Relaxed surfaces of LiScTe2 (Fd-3m)

Miller indices refer to the conventional cell with roughly a = 11.9 Å. A slab's termination, or an adsorbate's site, needn't be the most stable one. Unless it was free, the lattice is the bulk crystal's, which may come from another functional.

A (100) slab (8 Li, 8 Sc and 16 Te atoms), relaxed in r2SCAN with the first 16 atoms held:
32
Lattice="8.3921 0 0 0 8.3921 0 0 0 23.8561" pbc="T T F"
Li 0 0 10.445
Li 4.196 0 10.445
Te 2.098 2.137 10.417
Sc 0 4.196 10.445
Sc 4.196 4.196 10.445
Te 2.098 6.255 10.417
Te 6.294 2.137 10.472
Te 6.294 6.255 10.472
Te 4.235 0 13.439
Te 8.353 0 13.439
Li 2.098 2.098 13.412
Sc 6.294 2.098 13.412
Te 4.235 4.196 13.384
Te 8.353 4.196 13.384
Li 2.098 6.294 13.412
Sc 6.294 6.294 13.412
Te 0.104 0 7.277
Te 4.092 0 7.277
Te 0.08 4.196 7.464
Te 4.116 4.196 7.464
Li 6.294 1.938 7.588
Sc 2.098 2.043 7.629
Sc 2.098 6.349 7.629
Li 6.294 6.454 7.588
Sc 0.055 0 16.227
Sc 4.141 0 16.227
Li 0.16 4.196 16.268
Li 4.036 4.196 16.268
Te 6.294 2.018 16.392
Te 6.294 6.375 16.392
Te 2.098 1.994 16.579
Te 2.098 6.398 16.579
